Relaxed structures: Im-3m V(110) on Fm-3m Rh(111)

5 cells of V(110) on 5 of Rh(111), with [1-11] along [10-1]; the film is strained by +4.4% and −4.8% in the plane and +0.6% along its normal. The learned potential PET-MAD placed the film on the substrate, for up to three pairs of terminations. DFT then relaxed up to 6 Å on each side of the interface, with the rest of the substrate held and the rest of the film rigid, and the same atoms of each slab alone.

The interface (Rh30V30), relaxed in r2SCAN+rVV10:
60
Lattice="2.6831 0 0 -1.3416 11.6182 0 0 0 38.4" pbc="T T F"
Rh 1.344 0.774 7.509
Rh 0.002 3.098 7.509
Rh 1.344 5.421 7.509
Rh 0.002 7.745 7.509
Rh 1.344 10.069 7.509
Rh 0.001 1.547 9.648
Rh 1.342 3.87 9.648
Rh 0.001 6.194 9.648
Rh 1.342 8.518 9.648
Rh 0.001 10.841 9.648
Rh 0.006 0.005 11.811
Rh 1.347 2.328 11.811
Rh 0.006 4.652 11.811
Rh 1.347 6.976 11.811
Rh 0.006 9.299 11.811
Rh 1.338 0.773 13.989
Rh -0.008 3.107 14
Rh 1.343 5.424 14.018
Rh 0.016 7.739 14.017
Rh 1.357 10.057 13.998
Rh -0.013 1.576 16.157
Rh 1.326 3.887 16.208
Rh 0.004 6.207 16.23
Rh 1.372 8.525 16.206
Rh 0.023 10.86 16.161
Rh 1.272 2.285 18.416
Rh -1.315 11.596 18.351
Rh -0.014 4.618 18.481
Rh 1.427 6.987 18.507
Rh 0.115 9.321 18.466
V 2.346 1.266 20.485
V 1.457 3.593 20.531
V -1.13 10.462 20.525
V 0.568 5.867 20.572
V -0.283 8.141 20.575
V 1.26 0.069 22.573
V 0.506 2.385 22.607
V 0.671 9.362 22.632
V -0.333 4.701 22.65
V 1.496 7.035 22.665
V 2.212 1.215 24.71
V 1.405 3.527 24.73
V 0.585 5.869 24.744
V -0.236 8.216 24.744
V -1.041 10.539 24.721
V 1.255 0.061 26.855
V 0.45 2.385 26.855
V -0.355 4.708 26.855
V 1.524 7.032 26.855
V 0.719 9.355 26.855
V 2.194 1.214 28.992
V 1.389 3.538 28.992
V 0.584 5.862 28.992
V -0.221 8.185 28.992
V -1.026 10.509 28.992
V 1.254 0.05 30.977
V 0.449 2.374 30.977
V -0.356 4.697 30.977
V 1.522 7.021 30.977
V 0.717 9.345 30.977

The strained slab of Im-3m V(110) alone (V30), relaxed in r2SCAN+rVV10:
30
Lattice="2.6831 0 0 -1.3416 11.6182 0 0 0 24" pbc="T T F"
V 2.199 1.224 6.787
V 1.394 3.548 6.787
V 0.589 5.872 6.787
V -0.216 8.195 6.787
V -1.021 10.519 6.787
V 1.26 0.064 8.798
V 0.455 2.387 8.798
V -0.349 4.711 8.798
V 1.529 7.035 8.798
V 0.724 9.358 8.798
V 2.199 1.227 10.931
V 1.394 3.551 10.931
V 0.589 5.875 10.931
V -0.215 8.198 10.931
V -1.02 10.522 10.931
V 1.259 0.065 13.05
V 0.454 2.389 13.05
V -0.351 4.712 13.05
V 1.528 7.036 13.05
V 0.723 9.36 13.05
V 2.198 1.218 15.187
V 1.393 3.542 15.187
V 0.588 5.866 15.187
V -0.217 8.19 15.187
V -1.022 10.513 15.187
V 1.258 0.054 17.172
V 0.453 2.378 17.172
V -0.352 4.701 17.172
V 1.526 7.025 17.172
V 0.721 9.349 17.172
